Relaxed structures from a DFT study of Co on B's site in BN (F-43m)

They can include metastable forms and reference structures, such as a clean host or a free molecule. Learned potentials proposed many of the starting structures, and made any amorphous part.

A periodic cell (B127CoN128, net moment 2 μB), relaxed in DD-r2SCAN (22.4% exact exchange):
256
Lattice="-7.1836 7.1836 7.1836 7.1836 -7.1836 7.1836 7.1836 7.1836 -7.1836" pbc="T T T"
N 6.29 6.29 -4.504
B 3.595 3.596 -3.595
B 5.39 5.39 -3.599
N 4.498 2.7 -2.698
N 8.081 2.688 -2.689
N 2.699 4.499 -2.698
N 6.288 4.492 -2.697
N 4.492 6.289 -2.697
N 2.688 8.081 -2.689
B 3.608 1.808 -1.8
B 7.184 1.794 -1.793
B 10.768 1.797 -1.795
B 1.807 3.609 -1.801
B 5.393 3.598 -1.798
B 8.977 3.591 -1.794
B 3.598 5.394 -1.798
B 7.184 5.39 -1.799
B 1.794 7.184 -1.793
B 5.389 7.185 -1.799
B 3.59 8.978 -1.794
B 1.796 10.769 -1.795
N 1.038 1.039 -0.985
N 4.495 0.901 -0.899
N 8.08 0.898 -0.896
N 11.659 0.9 -0.896
N 2.732 2.733 -0.9
N 6.287 2.697 -0.898
N 9.871 2.698 -0.897
N 0.901 4.496 -0.899
N 4.502 4.502 -0.899
N 8.079 4.493 -0.899
N 2.696 6.288 -0.898
N 6.288 6.289 -0.9
N 0.897 8.08 -0.896
N 4.492 8.08 -0.899
N 2.697 9.871 -0.897
N 0.9 11.66 -0.896
Co -0.001 0 0
B 3.601 0 0
B 7.183 0 0
B 10.766 0 0
B 1.844 1.844 -0.011
B 5.391 1.798 0
B 8.975 1.798 0.001
B -0.001 3.601 0
B 3.61 3.611 -0.002
B 7.183 3.595 0
B 1.798 5.391 0
B 5.393 5.394 0
B -0.001 7.184 0
B 3.594 7.184 0
B 1.798 8.976 0.001
B -0.001 10.766 0
N 8.08 -0.898 0.897
N 2.707 0.9 0.896
N 6.286 0.898 0.897
N 9.871 0.901 0.9
N 0.9 2.707 0.896
N 4.495 2.698 0.897
N 8.079 2.697 0.899
N 2.697 4.496 0.897
N 6.287 4.493 0.899
N 0.897 6.287 0.897
N 4.492 6.287 0.899
N -0.898 8.08 0.897
N 2.696 8.079 0.899
N 0.901 9.871 0.9
B 7.184 -1.794 1.794
B 10.768 -1.797 1.796
B 1.832 -0.02 1.81
B 5.39 -0.001 1.796
B 8.976 0.001 1.796
B 12.534 0.02 1.81
B -0.02 1.833 1.81
B 3.598 1.797 1.796
B 7.182 1.794 1.794
B 10.758 1.808 1.801
B 1.796 3.598 1.796
B 5.389 3.591 1.794
B 8.973 3.598 1.798
B -0.002 5.391 1.796
B 3.59 5.39 1.794
B 7.182 5.39 1.799
B -1.795 7.184 1.794
B 1.794 7.183 1.794
B 5.389 7.183 1.799
B 0 8.976 1.796
B 3.598 8.973 1.798
B 1.807 10.758 1.801
B 0.019 12.534 1.81
N 4.498 -2.7 2.699
N 8.081 -2.688 2.689
N 2.72 -0.905 2.714
N 6.287 -0.898 2.694
N 9.873 -0.896 2.694
N 0.893 0.893 2.68
N 4.493 0.896 2.694
N 8.08 0.898 2.694
N 11.646 0.905 2.714
N -0.906 2.721 2.714
N 2.692 2.693 2.69
N 6.285 2.688 2.689
N 9.868 2.7 2.699
N 0.896 4.494 2.694
N 4.486 4.486 2.69
N 8.078 4.492 2.698
N -0.898 6.287 2.694
N 2.687 6.286 2.689
N 6.284 6.285 2.699
N -2.689 8.081 2.689
N 0.897 8.08 2.694
N 4.492 8.078 2.698
N -0.897 9.874 2.694
N 2.7 9.868 2.699
N 0.905 11.647 2.714
B 3.595 -3.596 3.596
B 7.186 -3.581 3.585
B 1.803 -1.803 3.599
B 5.391 -1.796 3.595
B 8.979 -1.792 3.59
B -0.001 0 3.583
B 3.602 -0.003 3.6
B 7.183 0 3.592
B 10.764 0.003 3.6
B -1.804 1.803 3.599
B 1.793 1.794 3.585
B 5.387 1.792 3.59
B 8.975 1.796 3.594
B -3.597 3.596 3.596
B -0.004 3.603 3.6
B 3.587 3.588 3.588
B 7.18 3.581 3.584
B -1.796 5.392 3.594
B 1.791 5.388 3.59
B 5.38 5.38 3.585
B -3.582 7.187 3.585
B -0.001 7.184 3.592
B 3.58 7.18 3.584
B -1.792 8.979 3.59
B 1.795 8.975 3.594
B 0.003 10.765 3.6
N 4.49 -4.491 4.494
N 8.088 -4.463 4.471
N 2.697 -2.697 4.494
N 6.287 -2.69 4.49
N 0.898 -0.899 4.485
N 4.495 -0.898 4.495
N 8.081 -0.896 4.49
N -0.899 0.899 4.485
N 2.691 0.895 4.486
N 6.285 0.896 4.49
N -2.698 2.697 4.494
N 0.894 2.692 4.486
N 4.483 2.685 4.485
N 8.079 2.69 4.49
N -4.492 4.491 4.494
N -0.898 4.496 4.495
N 2.684 4.484 4.485
N 6.278 4.463 4.47
N -2.69 6.287 4.49
N 0.896 6.286 4.49
N 4.462 6.278 4.47
N -4.464 8.089 4.471
N -0.897 8.081 4.49
N 2.689 8.08 4.49
B 7.203 -5.351 5.374
B 5.386 -3.585 5.388
B 3.592 -1.794 5.39
B 7.184 -1.793 5.388
B 1.793 -0.001 5.385
B 5.389 -0.001 5.39
B -0.002 1.794 5.385
B 3.585 1.79 5.386
B 7.182 1.793 5.388
B -1.795 3.593 5.39
B 1.789 3.586 5.386
B 5.375 3.575 5.383
B -3.586 5.387 5.389
B -0.001 5.389 5.39
B 3.574 5.376 5.383
B 7.163 5.351 5.374
B -5.351 7.203 5.374
B -1.793 7.185 5.388
B 1.792 7.183 5.388
B 5.35 7.164 5.374
N 6.144 6.145 6.198
N 6.283 -4.476 6.288
N 4.485 -2.688 6.287
N 2.69 -0.896 6.285
N 6.286 -0.897 6.287
N 0.894 0.895 6.284
N 4.486 0.896 6.285
N -0.897 2.691 6.285
N 2.681 2.681 6.285
N 6.282 2.688 6.285
N -2.688 4.486 6.287
N 0.895 4.487 6.285
N 4.45 4.451 6.283
N -4.477 6.283 6.288
N -0.897 6.286 6.287
N 2.687 6.282 6.285
B 5.339 -5.339 7.195
B 3.572 -3.573 7.186
B 1.789 -1.79 7.185
B 5.385 -1.792 7.184
B -0.001 0 7.184
B 3.588 0 7.184
B -1.79 1.79 7.185
B 1.789 1.79 7.183
B 5.385 1.792 7.183
B -3.573 3.573 7.186
B -0.001 3.589 7.184
B 3.572 3.573 7.182
B -5.34 5.339 7.195
B 5.339 5.339 7.172
B -1.793 5.385 7.184
B 1.792 5.385 7.183
N 4.451 -4.451 8.084
N 2.681 -2.681 8.083
N 6.282 -2.688 8.083
N 0.894 -0.895 8.084
N 4.486 -0.896 8.082
N -0.895 0.895 8.084
N 2.69 0.896 8.083
N -2.682 2.681 8.083
N 0.896 2.691 8.083
N 4.485 2.688 8.081
N -4.452 4.451 8.084
N -0.896 4.487 8.082
N 2.687 4.486 8.081
N 6.283 4.476 8.08
N -2.688 6.282 8.083
N 4.476 6.283 8.08
N 6.145 -6.145 8.169
N -6.145 6.145 8.17
B 5.375 -3.575 8.985
B 3.585 -1.79 8.982
B 1.793 0.001 8.983
B 0 1.794 8.983
B 3.592 1.794 8.978
B -1.79 3.586 8.982
B 1.793 3.593 8.978
B 5.386 3.585 8.979
B -3.575 5.376 8.985
N 4.483 -2.685 9.882
N 2.691 -0.895 9.881
N 0.898 0.899 9.883
N -0.895 2.692 9.881
N 2.697 2.697 9.874
N 4.49 4.491 9.874
B 1.793 -1.794 10.783
B -0.001 0 10.785
B -1.794 1.793 10.783
B 1.803 1.803 10.768
N 0.893 -0.893 11.688
N -0.894 0.893 11.688

A periodic cell (B127CoN128, charge -1, net moment 3 μB), relaxed in DD-r2SCAN (22.4% exact exchange):
256
Lattice="-7.1836 7.1836 7.1836 7.1836 -7.1836 7.1836 7.1836 7.1836 -7.1836" pbc="T T T"
B 7.217 5.361 -5.361
B 5.361 7.218 -5.361
N 4.494 4.495 -4.495
N 8.09 4.452 -4.452
N 6.289 6.289 -4.485
N 4.452 8.09 -4.452
B 3.599 3.6 -3.6
B 7.191 3.579 -3.578
B 5.393 5.394 -3.596
B 3.578 7.191 -3.578
N 4.501 2.702 -2.702
N 8.083 2.683 -2.683
N 2.701 4.501 -2.702
N 6.289 4.49 -2.692
N 4.489 6.29 -2.692
N 2.682 8.083 -2.683
B 3.605 1.807 -1.807
B 7.185 1.792 -1.792
B 10.779 1.79 -1.789
B 1.807 3.606 -1.807
B 5.393 3.597 -1.798
B 8.982 3.586 -1.789
B 3.597 5.394 -1.798
B 7.185 5.388 -1.796
B 1.791 7.186 -1.792
B 5.387 7.186 -1.796
B 3.586 8.982 -1.789
B 1.789 10.78 -1.789
N 1.044 1.045 -1.044
N 4.493 0.901 -0.901
N 8.081 0.896 -0.895
N 11.668 0.894 -0.894
N 2.731 2.732 -0.906
N 6.287 2.694 -0.898
N 9.875 2.694 -0.894
N 0.901 4.493 -0.901
N 4.5 4.501 -0.899
N 8.081 4.49 -0.896
N 2.693 6.287 -0.898
N 6.288 6.288 -0.898
N 0.895 8.081 -0.895
N 4.489 8.082 -0.896
N 2.693 9.876 -0.894
N 0.894 11.669 -0.894
Co -0.001 0 0
B 3.588 0 0
B 7.183 0 0
B 10.778 0 0
B 1.822 1.823 -0.034
B 5.387 1.796 -0.002
B 8.98 1.796 0.003
B -0.001 3.589 0
B 3.604 3.605 -0.007
B 7.183 3.592 0
B 1.795 5.387 -0.002
B 5.391 5.392 -0.002
B -0.001 7.184 0
B 3.591 7.184 0
B 1.795 8.98 0.003
B -0.001 10.778 0
N 4.493 -0.901 0.901
N 8.081 -0.896 0.896
N 11.668 -0.894 0.895
N 2.698 0.894 0.895
N 6.285 0.896 0.896
N 9.873 0.901 0.901
N 0.894 2.698 0.895
N 4.491 2.694 0.894
N 8.079 2.694 0.898
N -0.902 4.493 0.901
N 2.693 4.492 0.894
N 6.285 4.49 0.897
N 0.895 6.286 0.896
N 4.489 6.286 0.897
N -0.896 8.081 0.896
N 2.693 8.08 0.898
N 0.901 9.874 0.901
N -0.895 11.669 0.895
N 1.044 -1.045 1.045
N -1.045 1.045 1.045
B 3.605 -1.807 1.808
B 7.185 -1.792 1.792
B 10.779 -1.79 1.79
B 1.822 -0.034 1.823
B 5.387 -0.002 1.796
B 8.98 0.002 1.796
B -0.035 1.823 1.823
B 3.587 1.79 1.79
B 7.181 1.792 1.792
B 10.761 1.807 1.808
B -1.808 3.606 1.808
B 1.789 3.588 1.79
B 5.384 3.586 1.79
B 8.973 3.597 1.799
B -0.003 5.387 1.796
B 3.586 5.385 1.79
B 7.181 5.388 1.797
B -1.792 7.186 1.792
B 1.791 7.182 1.792
B 5.387 7.181 1.797
B 0.002 8.98 1.796
B 3.597 8.973 1.799
B -1.79 10.78 1.79
B 1.807 10.762 1.808
N 4.501 -2.702 2.702
N 8.083 -2.683 2.683
N 2.731 -0.907 2.732
N 6.287 -0.898 2.694
N 9.875 -0.894 2.694
N 0.894 0.894 2.699
N 4.491 0.894 2.694
N 8.079 0.898 2.694
N -0.907 2.732 2.732
N 2.688 2.689 2.689
N 6.283 2.683 2.683
N 9.865 2.702 2.702
N -2.703 4.501 2.702
N 0.893 4.492 2.694
N 4.481 4.482 2.683
N 8.077 4.49 2.692
N -0.899 6.287 2.694
N 2.682 6.284 2.683
N 6.282 6.282 2.69
N -2.683 8.083 2.683
N 0.897 8.08 2.694
N 4.489 8.078 2.692
N -0.895 9.876 2.694
N 2.701 9.866 2.702
B 3.599 -3.6 3.6
B 7.191 -3.579 3.579
B 1.807 -1.807 3.606
B 5.393 -1.799 3.598
B 8.982 -1.79 3.586
B -0.001 0 3.589
B 3.604 -0.007 3.605
B 7.183 0 3.592
B -1.808 1.807 3.606
B 1.789 1.79 3.588
B 5.384 1.79 3.586
B 8.973 1.799 3.598
B -3.6 3.6 3.6
B -0.008 3.605 3.605
B 3.583 3.584 3.584
B 7.176 3.579 3.579
B -1.799 5.394 3.598
B 1.789 5.385 3.586
B 5.376 5.376 3.578
B -3.579 7.191 3.579
B -0.001 7.184 3.592
B 3.578 7.176 3.579
B -1.79 8.982 3.586
B 1.798 8.973 3.598
N 4.494 -4.495 4.495
N 8.09 -4.452 4.452
N 2.701 -2.702 4.502
N 6.289 -2.692 4.49
N 0.901 -0.901 4.494
N 4.5 -0.9 4.501
N 8.081 -0.896 4.49
N -0.902 0.901 4.494
N 2.693 0.894 4.492
N 6.285 0.896 4.49
N -2.703 2.702 4.502
N 0.893 2.694 4.492
N 4.481 2.682 4.482
N 8.077 2.692 4.49
N -4.496 4.495 4.495
N -0.9 4.501 4.501
N 2.682 4.482 4.482
N 6.276 4.452 4.452
N -2.693 6.29 4.49
N 0.896 6.286 4.49
N 4.452 6.277 4.452
N -4.453 8.09 4.452
N -0.897 8.082 4.49
N 2.691 8.078 4.49
B 7.217 -5.361 5.361
B 5.393 -3.596 5.394
B 3.597 -1.799 5.394
B 7.185 -1.796 5.388
B 1.795 -0.002 5.387
B 5.391 -0.002 5.392
B -0.003 1.796 5.387
B 3.586 1.79 5.385
B 7.181 1.797 5.388
B -1.799 3.597 5.394
B 1.789 3.586 5.385
B 5.376 3.578 5.377
B -3.597 5.394 5.394
B -0.003 5.392 5.392
B 3.577 5.376 5.377
B 7.149 5.361 5.361
B 5.361 7.149 5.361
B -5.362 7.218 5.361
B -1.797 7.186 5.388
B 1.796 7.181 5.388
N 6.139 6.139 6.139
N 6.289 -4.485 6.29
N 4.489 -2.692 6.29
N 2.693 -0.898 6.288
N 6.288 -0.898 6.288
N 0.895 0.896 6.286
N 4.489 0.896 6.286
N -0.899 2.694 6.288
N 2.682 2.683 6.284
N 6.282 2.69 6.283
N -2.693 4.49 6.29
N 0.896 4.49 6.286
N 4.452 4.452 6.277
N -4.486 6.289 6.29
N -0.898 6.288 6.288
N 2.69 6.282 6.283
B 5.361 5.361 7.15
B 5.361 -5.361 7.218
B 3.578 -3.579 7.191
B 1.791 -1.792 7.186
B 5.387 -1.797 7.186
B -0.001 0 7.184
B 3.591 0 7.184
B -1.792 1.792 7.186
B 1.791 1.792 7.182
B 5.387 1.797 7.181
B -3.579 3.579 7.191
B -0.001 3.592 7.184
B 3.578 3.579 7.176
B -5.362 5.361 7.218
B -1.797 5.388 7.186
B 1.796 5.388 7.181
N 4.452 -4.452 8.091
N 2.682 -2.683 8.084
N 0.895 -0.896 8.082
N 4.489 -0.896 8.082
N -0.896 0.896 8.082
N 2.693 0.898 8.08
N -2.683 2.683 8.084
N 0.897 2.694 8.08
N 4.489 2.692 8.078
N -4.453 4.452 8.091
N -0.897 4.49 8.082
N 2.691 4.49 8.078
B 3.586 -1.79 8.983
B 1.795 0.002 8.98
B 0.002 1.796 8.98
B 3.597 1.799 8.974
B -1.79 3.586 8.983
B 1.798 3.597 8.974
N 2.693 -0.894 9.876
N 0.901 0.901 9.874
N -0.895 2.694 9.876
N 2.701 2.702 9.866
B 1.789 -1.79 10.78
B -0.001 0 10.779
B -1.79 1.79 10.78
B 1.807 1.807 10.762
N 0.894 -0.894 11.669
N -0.895 0.894 11.669

A periodic cell (B127CoN128, charge +1, net moment 1 μB), relaxed in r2SCAN:
256
Lattice="-7.2192 7.2192 7.2192 7.2192 -7.2192 7.2192 7.2192 7.2192 -7.2192" pbc="T T T"
N 6.314 6.315 -4.512
B 3.61 3.611 -3.61
B 7.215 3.6 -3.601
B 5.409 5.41 -3.604
N 4.519 2.711 -2.709
N 8.12 2.705 -2.704
N 2.711 4.519 -2.709
N 6.317 4.512 -2.706
N 4.512 6.318 -2.706
N 2.704 8.121 -2.704
B 3.628 1.816 -1.808
B 7.218 1.803 -1.802
B 10.819 1.809 -1.809
B 1.816 3.629 -1.808
B 5.419 3.613 -1.803
B 9.02 3.61 -1.804
B 3.613 5.419 -1.803
B 7.219 5.415 -1.803
B 1.803 7.219 -1.802
B 5.415 7.219 -1.803
B 3.61 9.021 -1.804
B 1.809 10.819 -1.809
N 1.049 1.049 -0.991
N 4.516 0.905 -0.903
N 8.12 0.902 -0.902
N 11.724 0.901 -0.902
N 2.744 2.745 -0.904
N 6.318 2.709 -0.901
N 9.923 2.709 -0.903
N 0.904 4.516 -0.903
N 4.523 4.523 -0.901
N 8.121 4.513 -0.903
N 2.708 6.319 -0.901
N 6.319 6.319 -0.902
N 0.902 8.121 -0.902
N 4.513 8.121 -0.903
N 2.709 9.924 -0.903
B 3.621 0.003 0.002
B 7.219 0 0
B 5.419 1.807 0.001
B 9.02 1.806 0
B 1.861 1.862 -0.001
B 0.003 3.622 0.002
B 3.63 3.63 0.002
B 7.219 3.611 0.001
B 1.807 5.42 0.001
B 5.42 5.42 0.001
B -0.001 7.219 0
B 3.611 7.22 0.001
B 1.805 9.02 0
N 4.514 -0.903 0.903
N 8.12 -0.902 0.902
N 2.718 0.909 0.903
N 6.318 0.902 0.902
N 9.923 0.903 0.903
N 0.909 2.719 0.903
N 4.518 2.712 0.904
N 8.121 2.708 0.902
N -0.903 4.515 0.903
N 2.711 4.519 0.904
N 6.319 4.514 0.904
N 0.901 6.318 0.902
N 4.514 6.32 0.904
N -0.903 8.12 0.902
N 2.707 8.122 0.902
N 0.902 9.924 0.903
N 0.988 -0.988 0.992
N -0.989 0.988 0.992
B 3.621 -1.807 1.808
B 7.218 -1.802 1.803
B 1.837 0.011 1.832
B 5.418 0.001 1.806
B 9.02 -0.001 1.806
B 12.6 -0.01 1.832
B 0.01 1.838 1.832
B 3.621 1.812 1.81
B 7.22 1.802 1.803
B 10.816 1.807 1.808
B -1.808 3.621 1.808
B 1.811 3.621 1.81
B 5.418 3.61 1.804
B 9.022 3.611 1.804
B 0 5.418 1.806
B 3.609 5.419 1.804
B 7.22 5.415 1.805
B -1.803 7.218 1.803
B 1.802 7.22 1.803
B 5.414 7.22 1.805
B -0.001 9.02 1.806
B 3.61 9.023 1.804
B 1.807 10.817 1.808
B -0.011 12.601 1.832
N 4.514 -2.708 2.708
N 8.119 -2.702 2.703
N 11.729 -2.709 2.708
N 2.722 -0.904 2.72
N 6.316 -0.901 2.707
N 9.922 -0.903 2.709
N 0.904 0.904 2.708
N 4.515 0.903 2.709
N 8.121 0.901 2.707
N 11.716 0.904 2.72
N -0.905 2.722 2.72
N 2.709 2.709 2.708
N 6.318 2.702 2.703
N 9.924 2.708 2.708
N -2.709 4.514 2.708
N 0.902 4.516 2.709
N 4.51 4.51 2.704
N 8.122 4.512 2.708
N -0.902 6.317 2.707
N 2.702 6.318 2.703
N 6.316 6.317 2.71
N -2.703 8.12 2.703
N 0.901 8.122 2.707
N 4.511 8.122 2.708
N -0.903 9.923 2.709
N 2.707 9.924 2.708
N 0.904 11.716 2.72
B 3.608 -3.609 3.609
B 7.217 -3.596 3.599
B 1.807 -1.807 3.618
B 5.415 -1.802 3.61
B 9.021 -1.802 3.609
B -0.001 0 3.614
B 3.619 0.003 3.619
B 7.219 0 3.61
B 10.818 -0.003 3.619
B -1.808 1.808 3.618
B 1.809 1.81 3.616
B 5.416 1.802 3.609
B 9.022 1.802 3.61
B -3.609 3.609 3.609
B 0.003 3.62 3.619
B 3.608 3.609 3.609
B 7.22 3.596 3.599
B -1.802 5.416 3.61
B 1.801 5.417 3.609
B 5.407 5.408 3.598
B -3.597 7.218 3.599
B -0.001 7.219 3.61
B 3.596 7.221 3.599
B -1.802 9.022 3.609
B 1.801 9.023 3.61
N 4.51 -4.511 4.513
N 8.128 -4.488 4.493
N 2.707 -2.707 4.513
N 6.316 -2.704 4.511
N 0.902 -0.902 4.511
N 4.514 -0.901 4.515
N 8.12 -0.902 4.513
N -0.903 0.902 4.511
N 2.707 0.901 4.513
N 6.317 0.902 4.513
N -2.708 2.708 4.513
N 0.901 2.707 4.513
N 4.508 2.7 4.51
N 8.122 2.704 4.511
N -4.512 4.511 4.513
N -0.902 4.514 4.515
N 2.699 4.508 4.51
N 6.309 4.488 4.493
N -2.704 6.316 4.511
N 0.901 6.317 4.513
N 4.487 6.31 4.493
N -4.488 8.129 4.493
N -0.902 8.121 4.513
N 2.703 8.122 4.511
B 7.228 -5.368 5.385
B 5.41 -3.6 5.41
B 3.608 -1.802 5.415
B 7.218 -1.801 5.414
B 1.804 0 5.416
B 5.415 0 5.417
B -0.001 1.804 5.416
B 3.605 1.8 5.417
B 7.219 1.801 5.414
B -1.802 3.609 5.415
B 1.799 3.606 5.417
B 5.402 3.59 5.411
B -3.601 5.41 5.41
B 0 5.416 5.417
B 3.59 5.403 5.411
B 7.209 5.368 5.385
B -5.369 7.228 5.385
B -1.801 7.219 5.414
B 1.8 7.219 5.414
B 5.368 7.21 5.385
N 6.169 6.17 6.228
N 6.318 -4.505 6.317
N 4.51 -2.704 6.316
N 2.705 -0.902 6.317
N 6.316 -0.902 6.318
N 0.899 0.9 6.317
N 4.51 0.901 6.318
N -0.902 2.706 6.317
N 2.696 2.696 6.318
N 6.314 2.703 6.317
N -2.705 4.51 6.316
N 0.9 4.511 6.318
N 4.474 4.475 6.315
N 8.119 4.505 6.317
N -4.506 6.319 6.317
N -0.902 6.317 6.318
N 2.703 6.314 6.317
B 5.381 -5.382 7.211
B 3.598 -3.599 7.215
B 1.802 -1.802 7.219
B 5.413 -1.801 7.219
B -0.001 0 7.22
B 3.608 -0.001 7.22
B -1.803 1.802 7.219
B 1.798 1.799 7.22
B 5.411 1.8 7.221
B -3.599 3.599 7.215
B -0.001 3.608 7.22
B 3.588 3.589 7.221
B 7.215 3.598 7.221
B -5.382 5.382 7.211
B -1.802 5.413 7.219
B 1.799 5.412 7.221
B 5.357 5.357 7.219
B 3.597 7.216 7.221
N 4.497 -4.498 8.124
N 2.703 -2.704 8.121
N 0.901 -0.902 8.123
N 4.511 -0.903 8.122
N -0.902 0.902 8.123
N 2.704 0.9 8.123
N -2.705 2.704 8.121
N 0.899 2.705 8.123
N 4.507 2.7 8.123
N -4.498 4.498 8.124
N -0.903 4.511 8.122
N 2.7 4.507 8.123
N 6.309 4.501 8.122
N 4.5 6.31 8.122
B 3.608 -1.803 9.023
B 1.804 -0.001 9.024
B -0.002 1.804 9.024
B 3.609 1.801 9.023
B -1.804 3.609 9.023
B 1.8 3.609 9.023
B 5.407 3.598 9.029
B 3.597 5.408 9.029
N 2.707 -0.903 9.928
N 0.902 0.903 9.93
N -0.904 2.708 9.928
N 2.708 2.709 9.924
B 1.808 -1.808 10.827
B -0.001 0 10.828
B -1.809 1.808 10.827
B 1.811 1.811 10.817
N 0.898 -0.899 11.741
N -0.899 0.899 11.741
Co -0.001 0 14.369
